Relaxed crystal structures

Li4SCl2 (R-3m), relaxed in r2SCAN:
{"group": "R-3m", "cell": {"a": 4.038, "c": 27.254}, "sites": [["S", "3a", 0, 0, 0], ["Li", "6c", 0, 0, 0.3061], ["Li", "6c", 0, 0, 0.0976], ["Cl", "6c", 0, 0, 0.2205]]}

Li2Mg2S3 (R-3m), relaxed in r2SCAN:
{"group": "R-3m", "cell": {"a": 3.784, "c": 27.876}, "sites": [["S", "3a", 0, 0, 0], ["Mg", "6c", 0, 0, 0.3866], ["Li", "6c", 0, 0, 0.1375], ["S", "6c", 0, 0, 0.2272]]}

Mg2Be2P2S (R-3m), relaxed in r2SCAN:
{"group": "R-3m", "cell": {"a": 3.653, "c": 27.654}, "sites": [["S", "3a", 0, 0, 0], ["Mg", "6c", 0, 0, 0.3879], ["Be", "6c", 0, 0, 0.1385], ["P", "6c", 0, 0, 0.2189]]}

Li2Mg2S3 (Imm2), relaxed in r2SCAN:
{"group": "Imm2", "cell": {"a": 4.032, "b": 12.177, "c": 5.717}, "sites": [["S", "2a", 0, 0, 0], ["S", "4d", 0, 0.3365, 0.0402], ["Mg", "4d", 0, 0.1779, 0.783], ["Li", "2b", 0, 0.5, 0.7697], ["Li", "2b", 0, 0.5, 0.2696]]}

Li2Mg2S3 (P63/mmc), relaxed in r2SCAN:
{"group": "P6_3/mmc", "cell": {"a": 3.77, "c": 18.76}, "sites": [["S", "2c", "1/3", "2/3", 0.25], ["S", "4f", "1/3", "2/3", 0.5902], ["Mg", "4e", 0, 0, 0.1684], ["Li", "4f", "1/3", "2/3", 0.0432]]}
